Relaxed surfaces of LiSrPd2As2 (P-3m1)

Miller indices refer to the conventional cell with roughly a = 4.4 Å, c = 7.2 Å. A slab's termination, or an adsorbate's site, needn't be the most stable one. Unless it was free, the lattice is the bulk crystal's, which may come from another functional.

A (01-12) slab (8 As, 4 Li, 8 Pd and 4 Sr atoms), relaxed in r2SCAN:
24
Lattice="4.3151 0 0 0 10.3069 0 0 0 24.3697" pbc="T T F"
As 2.158 4.898 7.812
Li 2.158 7.562 8.107
Sr 0 2.602 8.325
Pd 0 5.809 8.451
As 2.158 0.248 8.719
Pd 0 9.402 8.767
As 0 7.451 10.237
Pd 2.158 8.809 10.622
Pd 2.158 1.643 10.848
Sr 2.158 5.151 10.981
Li 0 0.113 11.062
As 0 2.823 11.592
As 2.158 10.194 12.778
Li 2.158 2.597 13.308
Sr 0 7.866 13.388
Pd 0 1.067 13.522
Pd 0 4.208 13.748
As 2.158 5.566 14.133
Pd 2.158 3.615 15.602
As 0 2.462 15.651
Pd 2.158 7.208 15.919
Sr 2.158 0.107 16.045
Li 0 5.455 16.262
As 0 8.118 16.558

A (01-12) slab with C added as an adsorbate (16 As, 1 C, 8 Li, 16 Pd and 8 Sr atoms), relaxed in r2SCAN with the first 24 atoms held:
49
Lattice="8.6302 0 0 0 10.3069 0 0 0 24.3697" pbc="T T F"
As 2.158 4.898 6.562
As 6.473 4.898 6.562
Li 2.158 7.562 6.857
Li 6.473 7.562 6.857
Sr 0 2.602 7.075
Sr 4.315 2.602 7.075
Pd 0 5.809 7.201
Pd 4.315 5.809 7.201
As 2.158 0.248 7.469
As 6.473 0.248 7.469
Pd 0 9.402 7.517
Pd 4.315 9.402 7.517
As 0 7.451 8.987
As 4.315 7.451 8.987
Pd 2.158 8.809 9.372
Pd 6.473 8.809 9.372
Pd 2.158 1.643 9.598
Pd 6.473 1.643 9.598
Sr 2.158 5.151 9.731
Sr 6.473 5.151 9.731
Li 0 0.113 9.812
Li 4.315 0.113 9.812
As 0 2.823 10.342
As 4.315 2.823 10.342
As 2.163 10.19 11.524
As 6.477 10.184 11.536
Li 2.161 2.6 12.025
Li 6.482 2.599 12.055
Sr 4.295 7.862 12.129
Sr 8.624 7.858 12.162
Pd 0.006 1.04 12.279
Pd 4.338 1.085 12.264
Pd 8.629 4.215 12.468
Pd 4.328 4.259 12.502
As 6.484 5.528 12.848
As 2.137 5.604 12.909
Pd 2.163 3.585 14.303
As 0.017 2.429 14.395
As 4.354 2.502 14.393
Pd 6.511 3.608 14.352
Pd 6.531 7.186 14.646
Sr 2.305 0.188 14.737
Pd 1.925 7.305 14.727
Sr 6.475 0.09 14.793
Li 0.015 5.335 14.919
Li 4.205 5.477 14.999
C 8.495 7.483 15.001
As 4.31 8.075 15.248
As 0.338 8.589 16.343

A (01-12) slab with C added as an adsorbate (16 As, 1 C, 8 Li, 16 Pd and 8 Sr atoms), relaxed in r2SCAN with the first 24 atoms held:
49
Lattice="8.6302 0 0 0 10.3069 0 0 0 24.3697" pbc="T T F"
As 2.158 4.898 6.562
As 6.473 4.898 6.562
Li 2.158 7.562 6.857
Li 6.473 7.562 6.857
Sr 0 2.602 7.075
Sr 4.315 2.602 7.075
Pd 0 5.809 7.201
Pd 4.315 5.809 7.201
As 2.158 0.248 7.469
As 6.473 0.248 7.469
Pd 0 9.402 7.517
Pd 4.315 9.402 7.517
As 0 7.451 8.987
As 4.315 7.451 8.987
Pd 2.158 8.809 9.372
Pd 6.473 8.809 9.372
Pd 2.158 1.643 9.598
Pd 6.473 1.643 9.598
Sr 2.158 5.151 9.731
Sr 6.473 5.151 9.731
Li 0 0.113 9.812
Li 4.315 0.113 9.812
As 0 2.823 10.342
As 4.315 2.823 10.342
As 2.147 10.193 11.517
As 6.468 10.18 11.525
Li 2.138 2.609 12.027
Li 6.463 2.606 12.066
Sr 0.03 7.871 12.143
Pd 4.307 1.068 12.241
Sr 4.329 7.891 12.225
Pd 8.609 1.068 12.265
Pd 4.269 4.256 12.448
Pd 8.614 4.267 12.48
As 6.44 5.533 12.83
As 2.156 5.601 12.927
Pd 2.122 3.581 14.319
As 4.3 2.459 14.365
As 8.573 2.481 14.356
Pd 6.443 3.618 14.355
Pd 6.689 7.052 14.692
Pd 2.342 7.332 14.732
Sr 2.094 0.222 14.763
Sr 6.35 10.292 14.764
Li 4.266 5.165 14.981
Li 0.144 5.419 15.047
C 3.891 8.655 14.953
As 0.115 8.152 15.349
As 4.735 7.498 16.044

A (01-12) slab (16 As, 8 Li, 16 Pd and 8 Sr atoms), relaxed in r2SCAN with the first 24 atoms held:
48
Lattice="8.6302 0 0 0 10.3069 0 0 0 24.3697" pbc="T T F"
As 2.158 4.898 6.562
As 6.473 4.898 6.562
Li 2.158 7.562 6.857
Li 6.473 7.562 6.857
Sr 0 2.602 7.075
Sr 4.315 2.602 7.075
Pd 0 5.809 7.201
Pd 4.315 5.809 7.201
As 2.158 0.248 7.469
As 6.473 0.248 7.469
Pd 0 9.402 7.517
Pd 4.315 9.402 7.517
As 0 7.451 8.987
As 4.315 7.451 8.987
Pd 2.158 8.809 9.372
Pd 6.473 8.809 9.372
Pd 2.158 1.643 9.598
Pd 6.473 1.643 9.598
Sr 2.158 5.151 9.731
Sr 6.473 5.151 9.731
Li 0 0.113 9.812
Li 4.315 0.113 9.812
As 0 2.823 10.342
As 4.315 2.823 10.342
As 2.157 10.201 11.522
As 6.472 10.201 11.522
Li 2.158 2.607 12.048
Li 6.472 2.606 12.046
Sr -0.001 7.87 12.13
Sr 4.315 7.869 12.133
Pd 4.315 1.083 12.251
Pd 8.629 1.08 12.255
Pd 0 4.204 12.505
Pd 4.314 4.215 12.503
As 2.153 5.573 12.88
As 6.477 5.572 12.883
Pd 2.157 3.616 14.338
Pd 6.472 3.611 14.336
As 0.001 2.469 14.397
As 4.313 2.468 14.394
Pd 2.158 7.211 14.676
Pd 6.47 7.214 14.676
Sr 2.157 0.11 14.775
Sr 6.472 0.11 14.776
Li 4.315 5.449 15.004
Li 8.628 5.457 14.996
As 0 8.108 15.288
As 4.314 8.108 15.294

A (01-12) slab with CH3 added as an adsorbate (16 As, 1 C, 3 H, 8 Li, 16 Pd and 8 Sr atoms), relaxed in r2SCAN with the first 24 atoms held:
52
Lattice="8.6302 0 0 0 10.3069 0 0 0 24.3697" pbc="T T F"
As 2.158 4.898 6.562
As 6.473 4.898 6.562
Li 2.158 7.562 6.857
Li 6.473 7.562 6.857
Sr 0 2.602 7.075
Sr 4.315 2.602 7.075
Pd 0 5.809 7.201
Pd 4.315 5.809 7.201
As 2.158 0.248 7.469
As 6.473 0.248 7.469
Pd 0 9.402 7.517
Pd 4.315 9.402 7.517
As 0 7.451 8.987
As 4.315 7.451 8.987
Pd 2.158 8.809 9.372
Pd 6.473 8.809 9.372
Pd 2.158 1.643 9.598
Pd 6.473 1.643 9.598
Sr 2.158 5.151 9.731
Sr 6.473 5.151 9.731
Li 0 0.113 9.812
Li 4.315 0.113 9.812
As 0 2.823 10.342
As 4.315 2.823 10.342
As 2.157 10.196 11.528
As 6.474 10.196 11.528
Li 2.154 2.616 12.05
Li 6.476 2.616 12.05
Sr 4.315 7.879 12.131
Pd 4.315 1.095 12.248
Sr 0 7.869 12.186
Pd 0 1.068 12.266
Pd 0 4.207 12.481
Pd 4.315 4.223 12.485
As 2.158 5.569 12.873
As 6.472 5.569 12.873
Pd 2.151 3.616 14.348
Pd 6.48 3.617 14.348
As 0.001 2.472 14.385
As 4.316 2.502 14.384
Pd 2.153 7.257 14.628
Pd 6.479 7.259 14.626
Sr 2.194 0.136 14.763
Sr 6.438 0.136 14.763
Li 0.002 5.481 14.858
Li 4.318 5.511 14.954
As 4.316 8.14 15.314
As 0.001 8.137 15.496
C -0.001 7.565 17.418
H 0.007 6.479 17.503
H 7.73 7.944 17.898
H 0.891 7.957 17.903

A (01-12) slab with CH3 added as an adsorbate (16 As, 1 C, 3 H, 8 Li, 16 Pd and 8 Sr atoms), relaxed in r2SCAN with the first 24 atoms held:
52
Lattice="8.6302 0 0 0 10.3069 0 0 0 24.3697" pbc="T T F"
As 2.158 4.898 6.562
As 6.473 4.898 6.562
Li 2.158 7.562 6.857
Li 6.473 7.562 6.857
Sr 0 2.602 7.075
Sr 4.315 2.602 7.075
Pd 0 5.809 7.201
Pd 4.315 5.809 7.201
As 2.158 0.248 7.469
As 6.473 0.248 7.469
Pd 0 9.402 7.517
Pd 4.315 9.402 7.517
As 0 7.451 8.987
As 4.315 7.451 8.987
Pd 2.158 8.809 9.372
Pd 6.473 8.809 9.372
Pd 2.158 1.643 9.598
Pd 6.473 1.643 9.598
Sr 2.158 5.151 9.731
Sr 6.473 5.151 9.731
Li 0 0.113 9.812
Li 4.315 0.113 9.812
As 0 2.823 10.342
As 4.315 2.823 10.342
As 2.157 10.188 11.527
As 6.472 10.205 11.521
Li 2.157 2.649 12.119
Li 6.473 2.6 12.081
Sr 0.036 7.871 12.147
Sr 4.279 7.871 12.146
Pd 0.019 1.062 12.238
Pd 4.295 1.062 12.238
Pd 4.316 4.257 12.427
Pd 8.628 4.262 12.423
As 6.472 5.634 12.872
As 2.158 5.503 12.98
As 4.406 2.525 14.263
As 8.54 2.528 14.258
Pd 6.472 3.748 14.361
Pd 2.158 3.497 14.65
Pd 2.158 7.26 14.683
Pd 6.473 7.255 14.674
Sr 6.474 0.129 14.784
Sr 2.159 0.189 14.849
Li 0.032 5.531 14.947
Li 4.283 5.532 14.948
As 0.003 8.18 15.305
As 4.314 8.179 15.304
C 2.159 2.534 16.556
H 1.263 1.945 16.79
H 3.062 1.962 16.804
H 2.145 3.397 17.224

A (01-12) slab (10 As, 5 Li, 10 Pd and 5 Sr atoms), relaxed in r2SCAN:
30
Lattice="4.3151 0 0 0 10.3069 0 0 0 26.9429" pbc="T T F"
As 2.158 4.923 7.78
Li 2.158 7.575 8.075
Sr 0 2.621 8.318
Pd 0 5.839 8.461
As 2.158 0.256 8.71
Pd 0 9.409 8.758
As 0 7.48 10.264
Pd 2.158 8.828 10.588
Pd 2.158 1.596 10.888
Sr 2.158 5.166 10.941
Li 0 0.073 11.075
As 0 2.799 11.532
As 2.158 10.151 12.801
Pd 0 1.067 13.468
Li 2.158 2.71 13.471
Pd 0 4.353 13.475
Sr 0 7.863 13.471
As 2.158 5.576 14.142
As 0 2.621 15.411
Li 0 5.347 15.868
Sr 2.158 0.254 16.002
Pd 2.158 3.823 16.055
Pd 2.158 6.898 16.355
As 0 8.247 16.679
As 2.158 5.163 18.233
Pd 0 6.318 18.185
Pd 0 9.888 18.482
Sr 0 2.799 18.625
Li 2.158 8.151 18.868
As 2.158 0.497 19.163

A (01-11) slab (20 As, 10 Li, 20 Pd and 10 Sr atoms), relaxed in r2SCAN:
60
Lattice="8.3061 0 0 2.2417 8.334 0 0 0 31.9332" pbc="T T F"
Li 2.406 8.3 7.774
Pd 2.018 1.687 8.726
Pd 3.143 5.871 8.713
As 4.756 7.659 9.023
As 3.603 3.507 9.064
Sr 6.458 4.975 9.341
Sr 5.279 0.813 9.446
As 8.055 2.253 9.497
As 9.208 6.517 9.501
Pd 1.39 4.099 10.094
Pd 2.567 8.252 10.357
Li 2.202 1.667 11.185
Li 3.325 5.792 11.169
Pd 4.277 3.325 11.51
Pd 5.387 7.489 11.515
As 4.616 0.989 12.517
As 5.76 5.163 12.477
Sr 7.522 2.446 12.634
Sr 8.645 6.617 12.638
As 2.087 3.911 12.741
As 3.245 8.065 12.825
Pd 2.396 1.611 13.771
Pd 3.522 5.738 13.758
Li 4.483 3.265 14.295
Li 5.598 7.431 14.302
Pd 5.418 0.781 14.882
Pd 6.547 4.94 14.852
As 6.885 2.622 15.81
As 7.984 6.785 15.814
Sr 1.453 4.086 15.953
Sr 2.57 8.238 15.98
As 3.203 1.367 16.123
As 4.345 5.538 16.119
Pd 4.67 3.208 17.051
Pd 5.782 7.383 17.081
Li 5.605 0.724 17.638
Li 6.731 4.892 17.631
Pd 7.692 2.378 18.163
Pd 8.807 6.585 18.175
As 9.085 4.258 19.108
As 8.001 0.078 19.192
Sr 2.566 1.543 19.3
Sr 3.684 5.706 19.295
As 5.472 3.001 19.416
As 6.57 7.16 19.456
Pd 5.81 0.664 20.423
Pd 6.942 4.834 20.418
Li 7.885 2.322 20.748
Li 9.005 6.532 20.764
Pd 1.456 4.071 21.577
Pd 2.633 8.224 21.839
As 2.033 1.736 22.436
As 3.122 5.806 22.432
Sr 4.809 3.176 22.487
Sr 5.872 7.348 22.592
As 6.485 0.482 22.869
As 7.574 4.665 22.91
Pd 8.069 2.303 23.207
Pd 9.187 6.452 23.22
Li 1.617 4.024 24.159

A (01-13) slab (24 As, 12 Li, 24 Pd and 12 Sr atoms), relaxed in r2SCAN:
72
Lattice="8.6302 0 0 -2.1576 13.2687 0 0 0 27.517" pbc="T T F"
As 2.157 4.102 7.826
As 6.47 4.377 7.759
Li 6.471 7.014 7.943
Pd 0.061 5.297 8.198
Pd 4.251 5.3 8.203
Sr -0.033 2.105 8.703
Sr 4.344 2.102 8.699
Li -0.018 10.031 9.526
Li 4.33 10.031 9.54
As 0.008 13.104 9.549
As -0.053 7.319 9.646
As 4.306 13.107 9.55
As 4.365 7.319 9.656
Pd 2.157 11.956 9.8
Pd 6.472 11.993 9.816
Pd 2.158 8.395 10.168
Pd 6.47 8.425 10.322
Sr 6.471 5.135 10.814
Sr 2.156 5.187 10.772
Pd 2.153 1.612 11.411
Pd 6.474 1.593 11.443
As 2.158 10.336 11.644
As 6.471 10.407 11.706
Pd 0.015 11.754 11.709
Pd 4.299 11.764 11.715
As 0 2.894 11.838
As 4.313 2.895 11.826
Li 0.003 0.097 11.892
Li 4.311 0.116 11.861
Sr 0.006 8.191 12.765
Sr 4.31 8.206 12.797
Pd 4.306 4.738 13.49
Pd 0.007 4.761 13.479
As 6.468 0.24 13.621
As 2.163 0.256 13.589
Li 2.148 3.157 13.742
Li 6.482 3.158 13.775
As 2.163 6.075 13.896
As 6.467 6.059 13.928
Pd -0.007 1.554 14.038
Pd 4.324 1.577 14.027
Sr 2.163 11.378 14.72
Sr 6.466 11.393 14.752
Li -0.003 6.218 15.625
As 0 3.421 15.679
As 4.318 3.42 15.691
Li 4.32 6.199 15.656
Pd 2.174 7.82 15.802
Pd 6.458 7.83 15.808
As 0.001 9.177 15.811
As 4.315 9.247 15.873
Pd 2.157 4.722 16.074
Pd 6.477 4.703 16.106
Sr 6.474 1.128 16.745
Sr 2.159 1.18 16.703
Pd 0.003 11.158 17.195
Pd 4.314 11.188 17.349
Pd 0.001 7.591 17.701
Pd 4.316 7.628 17.717
As 2.107 12.265 17.861
As 6.526 12.264 17.871
As 2.167 6.476 17.967
As 6.465 6.48 17.968
Li 2.142 9.553 17.977
Li 6.49 9.553 17.991
Sr 0.033 4.21 18.814
Sr 4.286 4.213 18.818
Pd -0.061 1.018 19.319
Pd 4.379 1.015 19.314
Li 0.002 12.57 19.574
As 6.473 2.213 19.691
As 2.16 1.938 19.758

A (11-22) slab (12 As, 6 Li, 12 Pd and 6 Sr atoms), relaxed in r2SCAN:
36
Lattice="7.474 0 0 0 8.3061 0 0 0 26.1805" pbc="T T F"
As 2.434 4.799 7.708
Li 7.442 5.906 8.214
Pd 4.762 5.212 8.341
Sr 3.709 1.923 8.564
Pd 2.602 6.775 9.153
As 5.024 7.463 9.25
As 6.246 3.594 9.411
Pd 1.18 4.116 9.762
Sr 0.019 0.799 10.341
Li 3.698 4.83 10.548
Pd 6.287 5.818 10.76
As 1.238 6.267 11.116
As 2.509 2.534 11.365
Pd 5.071 2.821 11.562
Li 0.016 3.81 12.243
Sr 3.788 7.963 12.174
Pd 2.45 4.856 12.822
As 4.987 5.086 12.898
As 6.224 1.438 13.282
Pd 1.287 1.669 13.359
Li 3.721 2.714 13.937
Sr 7.423 6.867 14.006
Pd 6.14 3.703 14.618
As 1.228 3.99 14.815
As 2.499 0.257 15.065
Pd 4.924 0.707 15.421
Li 0.039 1.694 15.633
Sr 3.718 5.725 15.84
Pd 2.557 2.408 16.419
As 4.965 2.931 16.769
As 6.187 7.367 16.93
Pd 1.135 8.056 17.027
Sr 0.028 4.602 17.616
Pd 6.449 1.313 17.84
Li 3.769 0.618 17.967
As 1.303 1.725 18.472
